Relaxed structures from a DFT study of the etch step (*O)3Si(OH) + H2O(g) → (*O)2Si(OH)2 + *OH (H2O breaking the Si-O back bond, with a neighbouring group of the surface as the proton's relay) on amorphous SiO2 with 1.4 free OH per nm²

They can include metastable forms, forms that only their symmetry keeps from distorting, and reference structures, such as a clean host or a free molecule. Many lattices were held, and may come from another functional. Learned potentials proposed many of the starting structures, and made any amorphous part.

A slab (10 H, 59 O and 29 Si atoms), relaxed in r2SCAN+rVV10 with the first 34 atoms held:
98
Lattice="12.0481 0 0 -0.1842 12.0409 0 0 0 25" pbc="T T F"
H 6.495 8.504 6
H 1.397 2.37 6.221
H 5.891 4.253 6.189
H 11.44 11.547 6.235
O 0.269 11.591 6.618
O 0.771 2.226 6.933
O 8.161 3.645 7.092
H 10.633 4.226 7.212
Si 6.606 3.958 7.436
Si 6.571 8.685 7.449
Si 0.771 0.764 7.654
O 7.192 10.182 7.744
H 2.94 4.14 7.884
Si 9.444 3.98 8.027
O 5.941 2.668 8.148
O 7.549 7.546 8.092
O 5.076 8.57 8.086
O 2.237 0.405 8.21
O 6.488 5.182 8.481
O 9.145 0.083 8.704
O 11.695 0.874 8.784
O 9.067 5.368 8.81
O 3.884 10.753 8.875
O 9.703 2.679 8.951
Si 7.654 6.183 8.968
Si 7.948 10.878 9.001
Si 3.326 0.06 9.347
Si 10.2 1.178 9.301
Si 4.285 9.267 9.312
O 8.806 9.659 9.647
O 2.968 8.441 9.835
O 6.863 11.426 10.101
O 5.329 9.28 10.562
O 2.308 11.819 10.685
Si 3.047 4.293 9.368
O 3.125 5.888 9.525
O 4.474 1.137 9.638
Si 5.369 2.461 9.628
O 4.413 3.692 10.028
O 1.816 3.67 10.236
O 7.318 6.4 10.536
O 6.69 2.374 10.556
Si 2.854 7.035 10.603
O 10.39 1.073 10.881
O 1.394 6.782 11.26
Si 9.126 9.447 11.262
O 9.113 3.198 11.607
O 4.097 7.102 11.673
O 8.969 7.911 11.749
O 10.573 10.035 11.657
Si 7.07 11.535 11.699
Si 7.7 2.45 11.786
O 11.776 3.212 11.754
Si 1.342 3.362 11.768
Si 10.465 2.306 11.94
Si 5.006 8.444 11.944
Si 7.651 6.993 12.006
O 7.987 10.28 12.074
Si 1.991 0.304 12.152
O 8.141 0.856 12.153
O 2.02 1.949 12.238
O 0.282 11.876 12.433
O 6.409 7.92 12.527
O 5.753 11.783 12.601
O 1.68 4.667 12.723
Si 1.167 6.241 12.79
O 4.188 9.395 12.935
O 6.915 3.001 13.047
Si 11.291 10.728 12.953
O 7.773 5.832 13.139
O 2.8 11.683 13.259
O 10.336 1.633 13.371
H 4.921 6.005 13.436
O 11.733 6.292 13.445
O 1.984 7.395 13.624
O 0.206 9.58 13.594
O 10.09 11.327 13.912
Si 9.169 0.556 13.972
Si 3.569 10.451 13.993
O 5.292 5.516 14.178
Si 6.018 11.977 14.252
Si 1.265 8.65 14.421
O 7.612 11.622 14.378
Si 6.878 5.499 14.487
Si 7.153 2.591 14.616
O 9.854 7.753 14.718
O 5.991 1.451 14.844
O 8.558 1.838 14.897
Si 11.189 6.883 14.904
O 2.488 9.621 14.9
O 4.829 11.043 14.861
H 9.009 7.398 15.049
O 7.113 4.067 15.278
O 7.396 6.656 15.525
O 0.331 7.867 15.495
H 11.444 4.886 15.926
O 10.872 5.655 15.911
H 7.211 6.532 16.459

A slab (10 H, 59 O and 29 Si atoms), relaxed in r2SCAN+rVV10 with the first 34 atoms held:
98
Lattice="12.0481 0 0 -0.1842 12.0409 0 0 0 25" pbc="T T F"
H 6.495 8.504 6
H 1.397 2.37 6.221
H 5.891 4.253 6.189
H 11.44 11.547 6.235
O 0.269 11.591 6.618
O 0.771 2.226 6.933
O 8.161 3.645 7.092
H 10.633 4.226 7.212
Si 6.606 3.958 7.436
Si 6.571 8.685 7.449
Si 0.771 0.764 7.654
O 7.192 10.182 7.744
H 2.94 4.14 7.884
Si 9.444 3.98 8.027
O 5.941 2.668 8.148
O 7.549 7.546 8.092
O 5.076 8.57 8.086
O 2.237 0.405 8.21
O 6.488 5.182 8.481
O 9.145 0.083 8.704
O 11.695 0.874 8.784
O 9.067 5.368 8.81
O 3.884 10.753 8.875
O 9.703 2.679 8.951
Si 7.654 6.183 8.968
Si 7.948 10.878 9.001
Si 3.326 0.06 9.347
Si 10.2 1.178 9.301
Si 4.285 9.267 9.312
O 8.806 9.659 9.647
O 2.968 8.441 9.835
O 6.863 11.426 10.101
O 5.329 9.28 10.562
O 2.308 11.819 10.685
Si 2.976 4.304 9.362
O 3.055 5.898 9.53
O 4.478 1.145 9.647
Si 5.335 2.504 9.629
O 4.338 3.705 10.006
O 1.746 3.681 10.237
O 7.346 6.399 10.544
O 6.597 2.601 10.629
Si 2.843 7.046 10.618
O 10.455 1.085 10.875
O 1.398 6.821 11.315
Si 9.122 9.484 11.281
O 9.139 3.236 11.552
O 4.1 7.108 11.671
Si 7.087 11.586 11.68
Si 7.718 2.485 11.758
Si 1.343 3.368 11.791
O 8.984 7.942 11.761
O 10.545 10.098 11.753
O 8.119 0.91 11.899
Si 10.446 2.31 11.928
O 11.78 3.2 11.867
Si 5.028 8.436 11.943
Si 7.686 6.995 12.01
O 7.971 10.306 12.081
Si 2.028 0.315 12.161
O 2.056 1.961 12.232
O 6.422 7.889 12.531
O 0.321 11.896 12.49
O 5.797 11.844 12.63
O 1.714 4.675 12.73
Si 1.209 6.248 12.837
O 4.254 9.406 12.954
Si 11.354 10.735 13.026
O 7.143 2.938 13.17
O 7.852 5.837 13.15
O 2.862 11.701 13.253
O 10.231 1.623 13.354
O 11.783 6.31 13.505
H 5.005 5.939 13.552
O 0.288 9.567 13.587
O 2.049 7.385 13.679
Si 3.642 10.479 13.997
O 10.26 11.349 14.124
Si 9.322 0.537 14.206
O 5.413 5.402 14.238
O 7.713 11.68 14.32
Si 6.092 12.024 14.26
Si 7.002 5.472 14.518
Si 1.345 8.663 14.45
Si 7.354 2.563 14.742
O 9.931 7.767 14.744
O 2.561 9.652 14.911
O 4.904 11.082 14.868
O 6.146 1.461 14.953
Si 11.277 6.916 14.97
H 9.089 7.439 15.103
O 8.725 1.777 15.188
O 7.33 4.071 15.342
O 7.484 6.666 15.535
O 0.4 7.923 15.546
H 10.722 4.884 15.757
O 11.126 5.708 16.041
H 7.231 6.589 16.458
